Relaxed surfaces of Sr4Ca4Ti3Ge5O24 (I41/a)

Miller indices refer to the conventional cell with roughly a = 12.8 Å, c = 12.7 Å. A slab's termination, or an adsorbate's site, needn't be the most stable one. Unless it was free, the lattice is the bulk crystal's, which may come from another functional.

A (100) slab (16 Ca, 20 Ge, 96 O, 16 Sr and 12 Ti atoms), relaxed in r2SCAN with the first 68 atoms held:
160
Lattice="12.6153 0 0 0 12.8638 0 0 0 29.094" pbc="T T F"
Ti 0 0 12.314
Ca 6.308 0 12.314
Ca 1.595 3.216 12.314
Ti 4.731 3.216 12.314
Ca 7.867 3.216 12.314
Ge 11.038 3.216 12.314
Ti 0 6.432 12.314
Ca 6.308 6.432 12.314
Ge 1.577 9.648 12.314
Ca 4.749 9.648 12.314
Ti 7.885 9.648 12.314
Ca 11.02 9.648 12.314
O 12.171 4.51 12.8
O 8.41 5.557 12.778
O 0.444 10.942 12.8
O 4.205 11.989 12.778
O 1.797 0.481 12.871
O 10.818 6.913 12.871
O 5.946 2.121 13.117
O 6.67 8.553 13.117
O 3.516 4.019 13.409
O 9.1 10.451 13.409
O 9.906 2.73 13.608
O 2.71 9.162 13.608
Ge 9.503 6.261 13.929
Sr 3.179 6.419 13.918
Ge 3.112 12.693 13.929
Sr 9.436 12.851 13.918
O 11.957 0.421 14.132
O 0.658 6.853 14.132
O 5.679 5.864 14.482
O 6.936 12.296 14.482
O 1.051 2.752 14.655
O 11.564 9.184 14.655
O 3.783 1.048 14.962
O 7.665 3.774 15.049
O 8.833 7.48 14.962
O 4.951 10.205 15.049
O 10.119 5.034 15.109
O 2.496 11.466 15.109
Ge 12.573 1.601 15.359
Ge 0.042 8.033 15.359
Sr 6.282 1.612 15.517
Ca 3.154 3.216 15.53
Ti 9.461 3.216 15.53
Sr 0.025 4.82 15.542
Sr 6.333 8.044 15.517
Ti 3.154 9.648 15.53
Ca 9.461 9.648 15.53
Sr 12.59 11.252 15.542
Ge 6.349 4.831 15.7
Ge 6.266 11.263 15.7
O 8.804 1.398 15.951
O 11.258 2.658 16.011
O 3.812 7.83 15.951
O 1.357 9.09 16.011
O 2.525 5.384 16.098
O 10.09 11.816 16.098
O 5.256 3.68 16.405
O 7.359 10.112 16.405
O 0.629 0.568 16.578
O 11.987 7 16.578
O 6.966 6.011 16.928
O 5.65 12.443 16.928
Sr 3.128 0.013 17.142
Ge 9.42 0.17 17.131
Sr 9.487 6.444 17.142
Ge 3.196 6.602 17.131
O 6.784 0.613 7.75
O 5.831 7.044 7.75
O 0.783 5.626 8.145
O 11.832 12.058 8.145
O 5.041 2.874 8.504
O 7.575 9.306 8.504
O 11.202 3.689 8.667
O 1.413 10.121 8.667
Sr 12.243 1.432 8.925
O 8.815 4.986 8.927
Sr 0.372 7.864 8.925
O 3.8 11.418 8.927
Ge 6.242 1.694 8.969
Sr 6.274 4.985 8.968
Ge 6.373 8.126 8.969
Sr 6.341 11.417 8.968
Ca 3.081 3.645 9.134
Ca 9.534 10.076 9.134
Ge 12.535 4.705 9.284
Ge 0.081 11.137 9.284
Ti 9.403 3.41 9.367
Ti 3.212 9.842 9.367
O 7.635 2.716 9.585
O 4.98 9.148 9.585
O 10.101 1.495 9.748
O 2.514 7.926 9.748
O 3.934 5.433 9.873
O 8.681 11.865 9.873
O 0.948 3.444 9.98
O 11.667 9.876 9.98
O 5.64 0.661 10.285
O 6.975 7.093 10.285
O 11.955 6.023 10.484
O 0.66 12.455 10.484
Sr 3.244 0.107 10.657
Ge 9.448 0.24 10.745
Sr 9.371 6.539 10.657
Ge 3.167 6.672 10.745
O 3.463 2.511 11.175
O 9.889 3.86 11.168
O 9.152 8.943 11.175
O 2.726 10.292 11.168
O 5.957 4.314 11.6
O 6.658 10.746 11.6
O 1.794 5.945 11.804
O 10.821 12.377 11.804
O 12.156 1.91 11.907
O 0.46 8.342 11.907
O 8.411 0.92 11.99
O 4.205 7.352 11.99
O 8.955 3.736 17.478
O 3.66 10.168 17.478
O 2.744 2.49 17.775
O 9.871 8.922 17.775
O 0.261 4.384 18.046
O 12.354 10.816 18.046
O 10.525 0.804 18.342
O 4.517 6.02 18.295
O 2.09 7.235 18.342
O 8.098 12.452 18.295
O 6.61 1.893 18.41
O 6.006 8.325 18.41
Ca 4.602 3.474 18.649
Ti 6.413 6.373 18.601
Ca 8.013 9.906 18.649
Ti 6.203 12.805 18.601
Ca 0.084 0.116 18.685
Ca 10.99 3.15 18.681
Ca 12.532 6.548 18.685
Ca 1.626 9.582 18.681
Ge 7.837 3.169 18.771
Ge 4.778 9.601 18.771
Ti 1.51 3.326 18.867
Ti 11.105 9.758 18.867
O 6.706 4.523 19.201
O 5.91 10.955 19.201
O 4.547 0.486 19.4
O 10.496 5.568 19.374
O 8.068 6.918 19.4
O 2.12 12 19.374
O 0.324 2.16 19.599
O 12.291 8.591 19.599
O 2.674 4.328 19.875
O 9.941 10.76 19.875
O 8.916 2.593 19.988
O 3.7 9.025 19.988
Sr 9.407 0.201 20.357
Ge 9.251 6.087 20.448
Sr 3.209 6.633 20.357
Ge 3.364 12.519 20.448
O 9.073 6.047 22.07
O 3.542 12.479 22.07

A (100) slab (16 Ca, 20 Ge, 96 O, 16 Sr and 12 Ti atoms), relaxed in r2SCAN with the first 64 atoms held:
160
Lattice="12.6153 0 0 0 12.8638 0 0 0 28.2749" pbc="T T F"
O 12.171 1.922 12.042
O 1.797 5.951 11.97
O 0.444 8.354 12.042
O 10.818 12.383 11.97
O 8.41 0.875 12.064
O 4.205 7.307 12.064
Ti 0 0 12.528
Ca 6.308 0 12.528
Ca 1.595 3.216 12.528
Ti 4.731 3.216 12.528
Ca 7.867 3.216 12.528
Ge 11.038 3.216 12.528
Ti 0 6.432 12.528
Ca 6.308 6.432 12.528
Ge 1.577 9.648 12.528
Ca 4.749 9.648 12.528
Ti 7.885 9.648 12.528
Ca 11.02 9.648 12.528
O 12.171 4.51 13.014
O 8.41 5.557 12.992
O 0.444 10.942 13.014
O 4.205 11.989 12.992
O 1.797 0.481 13.085
O 10.818 6.913 13.085
O 5.946 2.121 13.331
O 6.67 8.553 13.331
O 3.516 4.019 13.623
O 9.1 10.451 13.623
O 9.906 2.73 13.822
O 2.71 9.162 13.822
Ge 9.503 6.261 14.143
Sr 3.179 6.419 14.132
Ge 3.112 12.693 14.143
Sr 9.436 12.851 14.132
O 11.957 0.421 14.346
O 0.658 6.853 14.346
O 5.679 5.864 14.696
O 6.936 12.296 14.696
O 1.051 2.752 14.869
O 11.564 9.184 14.869
O 3.783 1.048 15.176
O 8.833 7.48 15.176
O 7.665 3.774 15.263
O 10.119 5.034 15.323
O 4.951 10.205 15.263
O 2.496 11.466 15.323
Ge 12.573 1.601 15.573
Ge 0.042 8.033 15.573
Sr 6.282 1.612 15.731
Ca 3.154 3.216 15.744
Ti 9.461 3.216 15.744
Sr 6.333 8.044 15.731
Ti 3.154 9.648 15.744
Ca 9.461 9.648 15.744
Sr 0.025 4.82 15.756
Sr 12.59 11.252 15.756
Ge 6.349 4.831 15.914
Ge 6.266 11.263 15.914
O 8.804 1.398 16.165
O 11.258 2.658 16.225
O 3.812 7.83 16.165
O 1.357 9.09 16.225
O 2.525 5.384 16.312
O 10.09 11.816 16.312
Ge 2.916 12.577 7.618
O 6.8 0.31 7.748
Sr 9.203 0.337 7.838
O 5.586 7.047 7.96
O 0.633 5.745 8.234
O 11.766 12.23 8.28
O 5.228 2.819 8.491
O 7.356 9.318 8.575
O 2.401 1.05 8.657
O 10.37 7.778 8.841
Ge 6.32 1.545 8.903
O 11.248 3.713 8.851
O 1.306 10.23 8.865
O 3.686 11.444 8.877
O 7.961 2.309 9.117
Sr 0.084 7.943 9.085
Ge 6.22 8.131 9.144
O 8.665 4.852 9.215
Sr 6.182 4.979 9.156
Sr 12.586 1.555 9.279
Ca 3.165 3.28 9.28
Ca 9.432 9.683 9.349
Sr 6.261 11.325 9.285
Ti 9.508 3.38 9.512
Ge 12.57 4.798 9.474
Ge 12.558 11.258 9.475
Ti 3.032 9.706 9.575
O 10.246 1.382 9.83
O 4.843 9.21 9.76
O 8.83 11.89 9.795
O 3.781 5.342 9.918
O 2.466 7.926 9.86
O 1.034 3.602 10.166
O 11.553 10.061 10.223
O 5.728 0.657 10.326
O 6.879 7.12 10.42
O 11.979 5.986 10.726
O 0.627 12.448 10.698
Sr 9.429 6.54 10.757
Sr 3.209 0.098 10.869
Ge 9.524 0.189 10.907
Ge 3.119 6.595 10.875
O 9.871 3.742 11.336
O 2.71 10.266 11.321
O 3.501 2.451 11.409
O 9.104 8.895 11.43
O 5.963 4.277 11.706
O 6.675 10.754 11.733
O 7.35 10.107 16.623
O 5.263 3.703 16.663
O 12.018 7.02 16.832
O 0.531 0.587 16.861
O 7.099 6.029 17.046
O 5.503 12.419 17.058
Ge 3.228 6.573 17.333
Ge 9.364 0.178 17.38
Sr 9.598 6.504 17.402
Sr 2.957 0.02 17.495
O 8.987 3.794 17.615
O 3.686 10.082 17.686
O 2.715 2.462 17.891
O 9.921 8.937 17.927
O 0.33 4.361 18.183
O 12.46 10.909 18.248
O 8.012 12.331 18.276
O 4.574 6.09 18.414
O 10.33 1.028 18.529
O 6.875 1.913 18.617
O 2.115 7.096 18.575
O 6.125 8.307 18.623
Ti 6.496 6.347 18.731
Ti 6.13 12.774 18.774
Ca 4.65 3.084 18.922
Ca 11.015 3.216 18.869
Ge 7.824 3.341 18.906
Ca 1.766 9.303 18.903
Ca 8.103 10.091 18.888
O 1.107 11.418 18.858
Ti 1.549 3.299 19.031
Ca 12.585 6.46 18.95
Ge 4.854 9.551 18.976
Ca 12.28 0.243 19.066
Ti 11.146 9.649 19.099
O 4.675 0.715 19.29
O 6.479 4.504 19.256
O 5.898 10.941 19.395
O 10.647 5.516 19.524
O 8.098 6.543 19.599
O 0.344 2.195 19.797
O 12.392 8.53 19.795
O 2.758 4.216 20.067
O 10.059 10.499 20.122
O 3.78 8.887 20.16
O 8.885 3.616 20.287
Sr 3.376 6.461 20.515
Ge 9.275 5.456 20.656

A (001) slab (16 Ca, 20 Ge, 96 O, 16 Sr and 12 Ti atoms), relaxed in r2SCAN with the first 68 atoms held:
160
Lattice="12.8638 0 0 0 12.8638 0 0 0 28.0511" pbc="T T F"
O 8.6 0.568 11.82
O 4.264 5.864 11.82
O 11.046 6.853 11.791
O 1.818 12.443 11.791
O 0.486 8.354 12.004
O 12.378 10.942 12.004
O 5.629 2.121 12.087
O 7.235 4.311 12.087
Ti 0 0 12.449
Ca 6.432 0 12.449
Sr 3.229 1.612 12.423
Sr 9.635 4.82 12.423
Ti 0 6.432 12.449
Ca 6.432 6.432 12.449
Ge 9.818 8.033 12.407
Ge 3.045 11.263 12.407
Ge 9.818 1.601 12.49
Ge 3.045 4.831 12.49
Sr 3.229 8.044 12.474
Sr 9.635 11.252 12.474
O 5.629 8.553 12.811
O 7.235 10.743 12.811
O 0.486 1.922 12.893
O 12.378 4.51 12.893
O 11.046 0.421 13.107
O 1.818 6.011 13.107
O 8.6 7 13.077
O 4.264 12.296 13.077
O 10.523 9.184 13.5
O 2.341 10.112 13.5
O 9.167 2.658 13.806
O 3.697 3.774 13.806
Ge 0 3.216 14.026
Ca 6.432 3.216 14.008
Ca 0 9.648 14.043
Ti 6.432 9.648 14.026
O 12.306 6.913 14.245
O 0.558 12.383 14.245
O 6.896 0.875 14.551
O 5.968 5.557 14.551
O 2.795 1.398 14.945
O 10.069 5.034 14.945
O 3.784 7.48 14.974
O 9.08 11.816 14.974
O 11.57 2.73 15.158
O 1.294 3.702 15.158
O 7.527 8.845 15.241
O 5.337 10.451 15.241
Ge 1.615 0.17 15.561
Ge 8.047 0.17 15.644
Ti 3.216 3.216 15.602
Ti 9.648 3.216 15.602
Ge 4.817 6.261 15.644
Ge 11.249 6.261 15.561
Sr 1.604 6.444 15.628
Sr 8.036 6.444 15.577
Ca 3.216 9.648 15.602
Ca 9.648 9.648 15.602
Sr 4.828 12.851 15.577
Sr 11.26 12.851 15.628
O 5.138 2.73 16.047
O 7.726 3.702 16.047
O 1.095 8.845 15.964
O 11.769 10.451 15.964
O 10.216 7.48 16.231
O 2.648 11.816 16.231
O 9.227 1.398 16.26
O 3.637 5.034 16.26
O 6.978 8.102 7.379
O 5.886 11.194 7.379
Ca 0 9.648 7.955
Ge 6.432 9.648 8.047
O 0.54 7.498 8.188
O 12.324 11.798 8.188
O 9.515 8.251 8.439
O 3.348 11.045 8.439
O 4.125 0.78 8.471
O 8.739 5.652 8.471
O 10.21 1.025 8.597
O 2.654 5.407 8.597
Ge 8.024 7.186 8.639
Ge 4.84 12.11 8.639
Ca 3.182 3.209 9.08
Ca 9.682 3.223 9.08
Sr 11.259 6.475 9.115
O 5.061 9.095 9.062
O 7.803 10.201 9.062
Sr 1.605 12.821 9.115
Ge 1.585 6.58 9.241
Ge 11.279 12.716 9.241
Sr 8.03 0.156 9.343
O 1.405 2.129 9.338
O 11.459 4.303 9.338
Sr 4.834 6.276 9.343
Ti 3.257 9.603 9.559
Ti 9.607 9.693 9.559
O 7.619 2.422 9.736
O 5.244 4.01 9.736
O 11.555 9.223 9.811
O 1.309 10.073 9.811
O 2.812 7.807 9.855
O 10.052 11.489 9.855
O 7.042 7.364 10.091
O 5.822 11.932 10.091
O 12.28 0.366 10.634
Ca 0 3.216 10.621
O 0.584 6.066 10.634
Ti 6.432 3.216 10.812
Ge 0 9.648 10.936
Ca 6.432 9.648 10.977
O 9.075 9.099 11.182
O 3.789 10.197 11.182
O 10.449 2.738 11.373
O 2.414 3.694 11.373
O 0.48 0.881 16.688
O 12.384 5.551 16.688
O 5.938 6.891 16.875
O 6.926 12.405 16.875
Ca 0 3.216 17.011
Ge 6.432 3.216 17.149
Ti 0 9.648 17.225
Ca 6.432 9.648 17.265
O 2.788 2.727 17.468
O 10.075 3.705 17.468
O 4.073 9.055 17.662
O 8.79 10.241 17.662
O 6.796 1.92 18.299
O 6.068 4.512 18.299
O 2.234 6.895 18.346
O 12.067 8.405 18.279
O 0.797 10.89 18.279
O 10.63 12.401 18.346
Ti 6.497 6.596 18.624
Ti 6.366 12.7 18.624
O 4.202 0.492 18.732
Sr 9.404 1.557 18.705
Sr 3.46 4.875 18.705
O 8.662 5.939 18.732
Ca 0.047 6.458 18.752
O 7.202 8.128 18.846
O 5.662 11.168 18.846
Ca 12.816 12.838 18.752
O 11.921 2.167 18.941
O 0.943 4.265 18.941
Sr 9.695 8.274 18.928
Sr 3.169 11.022 18.928
Ge 3.478 8.021 18.961
Ge 9.386 11.275 18.961
Ge 3.178 1.888 19.058
Ge 9.685 4.544 19.058
O 4.832 6.789 19.412
O 8.031 12.506 19.412
O 1.53 1.727 19.821
O 11.334 4.705 19.821
Ti 0 3.216 19.921
O 4.163 2.962 20.035
O 8.701 3.47 20.035
Ca 6.432 3.216 20.125
O 3.001 9.012 20.249
O 9.863 10.283 20.249

A (110) slab (16 Ca, 20 Ge, 96 O, 16 Sr and 12 Ti atoms), relaxed in r2SCAN with the first 103 atoms held:
160
Lattice="11.0691 0 0 -3.8804 10.3667 0 0 0 35.6254" pbc="T T F"
O 2.777 4.099 12.051
O 5.839 4.067 12.248
O 5.895 1.029 12.263
O 2.943 1.256 12.332
Ge 2.533 5.868 12.338
O 0.783 6.332 12.304
Sr 10.115 0.63 12.441
O 4.16 9.394 12.448
Sr -1.03 4.521 12.459
Ge 2.47 9.75 12.579
O 0.61 2.614 12.899
O -0.724 8.719 13.019
O 8.62 2.463 13.251
O 5.951 6.947 13.383
Ge 2.767 0 13.59
Ca 4.575 2.606 13.59
Ti 6.362 5.183 13.59
Ca 8.149 7.76 13.59
O 8.157 5.417 13.797
O 3.023 6.345 13.929
O -2.793 10.153 14.161
O 2.091 9.263 14.281
Ge 0.934 3.139 14.602
O 0.008 4.597 14.732
Sr 0.782 7.103 14.739
Sr 4.452 8.395 14.721
O 3.882 0.605 14.849
Ge 8.345 1.838 14.843
O 9.393 0.361 14.876
O 2.635 3.29 14.917
O 5.499 4.303 14.932
O 6.603 1.446 15.13
O -1.52 7.451 15.574
O 0.42 1.895 15.81
Ti 0 0 15.864
Ti 5.535 0 15.864
Ca -1.94 5.183 15.864
Ca 3.594 5.183 15.864
O 6.768 8.472 15.918
O 8.709 2.916 16.155
O 0.586 8.921 16.599
O 1.689 6.064 16.796
O 4.554 7.077 16.811
Ge -1.157 8.529 16.886
O 3.307 9.761 16.88
O -2.205 10.005 16.852
Sr 2.736 1.971 17.007
Sr 6.407 3.264 16.989
O 7.181 5.769 16.996
Ge 6.255 7.227 17.127
O 5.098 1.104 17.447
O 9.982 0.214 17.567
O 4.166 4.022 17.799
O -0.968 4.95 17.931
Ge 8.302 0 18.138
Ca -0.96 2.606 18.138
Ti 0.827 5.183 18.138
Ca 2.614 7.76 18.138
O 1.238 3.42 18.345
O -1.431 7.903 18.477
O 7.913 1.648 18.709
O 6.578 7.753 18.829
Ge 4.719 0.616 19.15
O 3.029 0.973 19.281
Sr 8.219 5.845 19.269
Sr -2.927 9.736 19.287
O 6.406 4.034 19.424
Ge 4.656 4.498 19.391
O 4.245 9.11 19.397
O 1.35 6.3 19.48
O 1.294 9.337 19.465
O 4.412 6.268 19.678
O -0.179 1.403 20.122
O 5.704 1.534 20.358
Ca 1.797 2.592 20.412
Ti 7.332 2.592 20.412
Ca -0.143 7.775 20.412
Ti 5.392 7.775 20.412
O 8.959 3.65 20.466
O 3.773 3.78 20.703
O 6.371 9.282 21.147
O -1.636 9.25 21.344
Ge 10.008 0.685 21.434
O 8.258 1.149 21.4
O -1.58 6.213 21.359
O 6.538 6.44 21.428
O 0.566 4.211 21.544
Sr 2.641 5.814 21.538
Sr 2.564 9.705 21.555
Ge -1.125 4.567 21.675
O 4.205 7.797 21.995
O 6.75 3.535 22.115
O 1.145 7.647 22.347
O 2.357 1.763 22.48
Ti 2.767 0 22.686
Ca 4.554 2.577 22.686
Ge 6.362 5.183 22.686
Ca -2.9 7.79 22.686
O 4.563 0.234 22.893
O 10.497 1.162 23.026
O 4.682 4.97 23.258
O -1.503 4.08 23.377
Ge 4.528 8.323 23.698
O 8.825 1.091 7.694
Sr 6.723 7.787 7.831
O 0.037 4.395 7.865
O 8.591 6.461 8.347
O -3.359 9.671 8.56
Ca 9.921 2.752 8.774
O 2.689 5.42 8.831
Ti 8.284 0.139 9.036
Ge 0.988 5.146 9.031
O 4.771 8.633 9.119
O 6.462 0.051 9.191
Ca 2.622 7.914 9.463
O 0.512 6.8 9.684
Ge 8.263 5.86 9.897
Sr 4.629 4.829 10.134
O 6.525 6.248 10.07
Ge -2.685 9.791 10.101
O -1.026 9.132 10.225
Sr 4.441 0.49 10.283
O 1.397 1.242 10.292
O 8.563 4.16 10.278
O 8.991 1.225 10.396
O 0.691 3.904 10.445
O 3.555 6.649 11.172
Ti -0.224 7.667 11.171
Ca 5.497 7.905 11.245
O -1.816 6.663 11.273
Ca 7.411 2.519 11.39
Ti 1.666 2.683 11.426
O 1.495 8.835 11.381
O 7.453 9.16 11.453
Sr 8.242 1.965 23.741
Sr 0.967 3.271 23.788
O 7.516 5.864 23.837
O 3.708 9.874 23.913
O 6.244 8.561 23.959
Ge 0.943 7.13 24.051
O -1.984 9.491 24.098
O 1.787 5.598 24.156
O 6.084 2.417 24.437
O 3.322 3.26 24.445
Ti 8.959 5.216 24.681
O -0.853 6.592 24.664
Ca 0.01 0.026 24.8
O 3.989 7.015 24.809
Ti 3.822 5.085 25.129
O 1.098 8.435 25.191
Ca 5.765 0.304 25.288
O 1.166 1.803 25.739
O 8.201 3.998 25.756
Ge 2.808 2.444 25.994
Ge 6.454 3.23 25.975
O 5.466 4.682 25.957
Sr -0.884 9.073 26.137
O 3.743 0.988 26.288
O 2.906 4.125 26.625
O 6.73 1.849 26.924

A (101) slab (16 Ca, 20 Ge, 96 O, 16 Sr and 12 Ti atoms), relaxed in r2SCAN with the first 84 atoms held:
160
Lattice="11.0691 0 0 -3.5943 10.4693 0 0 0 33.2507" pbc="T T F"
O 6.741 0.125 12.123
O 3.888 4.61 12.124
O 9.804 0.312 12.193
O 8.566 6.424 12.247
Sr 8.032 2.153 12.72
Ge 0.684 3.463 12.741
Ca 4.411 8.705 12.728
O -0.996 4.065 12.838
Ge 0.64 7.236 12.775
O 3.812 1.8 12.978
O 2.383 6.793 12.974
O 0.366 8.929 13.02
O -2.694 9.309 13.063
O 0.86 1.748 13.209
O 7.31 4.402 13.691
O 5.104 6.621 13.843
Ca 5.248 0.204 13.866
Ti 10.783 0.204 13.866
O 1.799 4.257 13.89
Ti 3.451 5.439 13.866
Ti 8.986 5.439 13.866
O -0.408 6.476 14.042
O 6.043 9.13 14.524
O 9.596 1.569 14.67
O 6.537 1.949 14.713
O 4.52 4.085 14.759
O 3.091 9.077 14.755
O 7.898 6.813 14.895
Ca 2.491 2.173 15.005
Ge 6.262 3.641 14.957
Ge 6.219 7.415 14.992
Sr -1.129 8.725 15.013
O 0.693 0.096 15.54
O 9.406 4.454 15.486
O 3.756 0.283 15.61
O 3.014 6.268 15.609
Ge 9.92 2.788 15.969
Ge 2.636 7.988 16.029
Sr 7.956 0.242 16.109
Sr 0.653 5.456 16.145
O 0.552 2.987 16.256
O 0.946 7.926 16.403
O 6.626 4.248 16.544
O 5.83 7.095 16.707
O 3.416 2.499 17.143
Ti 4.278 0.897 17.244
O -2.262 8.443 17.194
Ge -3.145 9.939 17.219
O 8.994 2.179 17.301
Sr 4.324 4.801 17.259
Ca 8.026 6.124 17.257
O 3.621 8.584 17.424
O 6.074 0.961 17.549
O 6.174 9.68 17.606
O -0.846 5.901 18.066
O 2.083 5.129 18.319
O 0.939 0.617 18.421
Ca 1.511 2.873 18.37
Ca 7.046 2.873 18.37
Ca -0.286 8.107 18.37
Ti 5.248 8.107 18.37
O 0.274 10.314 18.674
O 4.323 6.535 19.134
O 8.018 4.784 19.19
O 6.876 7.63 19.316
O 5.098 3.566 19.439
Sr 9.768 0.945 19.48
Ti -1.256 4.848 19.496
Ge 2.572 6.276 19.521
O 1.69 7.771 19.546
Ca 2.471 10.09 19.483
O -0.394 3.246 19.596
O 4.667 9.12 20.033
O 7.466 1.498 20.196
O -1.518 8.289 20.337
O 2.47 2.758 20.484
Sr 2.369 0.289 20.595
Sr 6.135 5.503 20.631
Ge 7.861 8.226 20.711
Ge 4.171 2.958 20.771
O -0.734 5.462 21.13
O 7.483 9.947 21.131
O 2.329 5.649 21.2
O 4.685 1.292 21.254
O 7.01 7.632 7.928
O 5.333 3.17 7.96
O -1.306 7.146 7.997
O 2.153 1.401 8.094
Ti 8.216 6.38 8.091
Ca 4.372 1.135 8.449
Sr -2.899 9.899 8.362
O 2.529 4.337 8.532
O -0.062 3.414 8.585
Ge 4.219 4.104 8.875
Ti 1.413 2.762 9.135
O 6.547 0.661 9.175
O 2.276 8.251 9.192
Ca 7.217 2.784 9.284
Ca 5.205 8.058 9.263
O 5.982 10.192 9.305
O 8.042 5.103 9.351
O 4.833 5.598 9.527
Ca -0.003 8.098 9.564
O 3.711 2.701 10.146
O 0.633 1.178 10.212
O 0.675 10.16 10.205
Ca -0.996 4.552 10.405
O -2.068 8.696 10.418
Ti 2.519 9.95 10.422
Ge 9.984 0.905 10.504
O 9.071 2.397 10.497
Sr 2.522 5.991 10.494
O 3.568 8.315 10.75
O 1.137 3.761 11.078
O 0.247 6.608 11.187
O 6.099 3.055 11.358
O 6.375 7.907 11.355
Sr 2.421 0.28 11.642
Sr 6.282 5.491 11.619
Ge 4.408 2.933 11.786
Ge 8.058 8.097 11.758
Ca 0.722 3.754 21.676
Sr 0.535 7.448 21.685
Ge 4.512 8.684 21.743
Ge 7.616 2.164 21.803
O 7.387 7.161 21.974
O 7.358 3.847 22.062
O 4.52 4.1 22.085
O 4.599 6.999 22.166
O 2.82 9.041 22.247
O 9.349 1.976 22.345
O 1.17 1.476 22.766
Ca 8.751 5.531 22.854
O 5.534 9.596 22.876
O -0.175 9.761 22.876
Ti 10.885 0.104 23.036
Ti 3.397 5.402 22.982
Ti 4.847 0.585 23.105
O 6.658 1.348 23.064
O 2.169 4.014 23.5
O -1.013 7.19 23.473
O 1.941 6.878 23.803
O -0.61 4.1 23.902
O -2.802 9.358 23.918
O 3.952 1.875 23.967
Ge 2.7 8.425 24.04
Ge 9.583 2.636 24.096
Ca 6.033 7.3 24.072
Ge -1.099 8.799 24.149
Ge 2.135 2.327 24.153
Sr 6.075 3.743 24.28
O 4.42 5.514 24.362
O 1.932 9.94 24.542
O 10.281 1.058 24.58
O 7.371 5.691 24.567
Sr 7.904 0.294 25.036
O 4.136 8.372 24.974
O 8.172 2.697 25.073
Sr 0.104 6.143 25.257
O -0.492 8.523 25.713
